Relaxed point defects in NbLi3Mg2O6 (C2/m)

Each is one defect in a periodic cell, named by the atoms that it adds and removes. Nearby atoms may have rearranged, and its site needn't be the most stable one. Unless it was free, the lattice is the bulk crystal's, which may come from another functional.

One O vacancy (Li24Mg16Nb8O47), relaxed in HSE06:
95
Lattice="-3.8261 0 9.6882 -0.4532 -8.7036 14.3933 -0.4532 8.7036 14.3933" pbc="T T T"
O -0.315 0 3.708
Nb -1.926 0 4.878
O -1.179 -1.401 6.059
O -1.179 1.401 6.059
Mg -0.233 -2.825 7.217
Mg -0.233 2.825 7.217
O -2.206 0 8.568
Li -1.062 -1.395 9.537
Li -1.062 1.395 9.537
Nb -3.802 0 9.726
O -0.463 -5.753 10.833
O -0.462 -2.959 10.833
O -0.462 2.959 10.833
O -0.463 5.753 10.833
O -3.121 -1.401 10.923
O -3.121 1.401 10.923
Mg -2.171 -2.823 12.054
Mg -2.171 2.823 12.054
Li -2.32 0 12.191
O -1.239 -1.396 13.211
O -1.239 1.396 13.211
O -1.516 -4.349 13.342
O -1.516 4.349 13.342
Li -0.477 -5.746 14.4
Li -0.494 -2.968 14.412
Nb -0.481 0 14.422
Li -0.494 2.968 14.412
Li -0.477 5.746 14.4
Li -3.13 -1.401 14.489
Li -3.13 1.401 14.489
O -2.102 0 15.535
O -2.389 -5.76 15.675
O -2.375 -2.959 15.672
O -2.375 2.959 15.672
O -2.389 5.76 15.675
Mg -1.463 -7.184 16.827
Li -1.419 -4.356 16.809
Mg -1.443 -1.529 16.826
Mg -1.443 1.529 16.826
Li -1.419 4.356 16.809
Mg -1.463 7.184 16.827
Li -4.031 0 16.953
O -0.717 0 18
O -3.106 -1.414 18.076
O -3.106 1.414 18.076
O -3.423 -4.358 18.187
O -3.423 4.358 18.187
Li -2.419 -2.955 19.241
Li -2.419 2.955 19.241
Li -2.394 -5.743 19.252
Nb -2.246 0 19.304
Li -2.394 5.743 19.252
O -1.373 -4.343 20.33
O -1.373 4.343 20.33
O -1.679 -1.38 20.504
O -1.679 1.38 20.504
Li -3.305 -4.358 21.638
Mg -0.703 -2.831 21.619
Mg -0.703 2.831 21.619
Li -3.305 4.358 21.638
Mg -3.348 -7.178 21.68
Mg -3.383 -1.541 21.698
Mg -3.383 1.541 21.698
Mg -3.348 7.178 21.68
Li -0.828 0 21.771
O -2.399 -5.755 22.823
O -2.415 -2.955 22.832
O -2.415 2.955 22.832
O -2.399 5.755 22.823
O -2.692 0 22.952
Nb -1.669 -4.354 24.027
Nb -1.669 4.354 24.027
Li -1.681 -1.398 24.061
Li -1.681 1.398 24.061
O -3.284 -4.357 25.168
O -3.284 4.357 25.168
O -3.553 -1.409 25.28
O -3.553 1.409 25.28
Mg -2.61 -2.831 26.447
Mg -2.61 2.831 26.447
Li -2.685 0 26.509
O -1.67 -1.403 27.611
O -1.67 1.403 27.611
O -4.337 -5.748 27.676
O -4.313 -2.95 27.666
O -4.313 2.95 27.666
O -4.337 5.748 27.676
Li -3.442 -1.395 28.795
Li -3.442 1.395 28.795
Nb -3.588 -4.348 28.866
Nb -3.588 4.348 28.866
O -2.535 0 29.913
O -3.596 -1.395 32.457
O -3.596 1.395 32.457
O -4.446 0 34.789
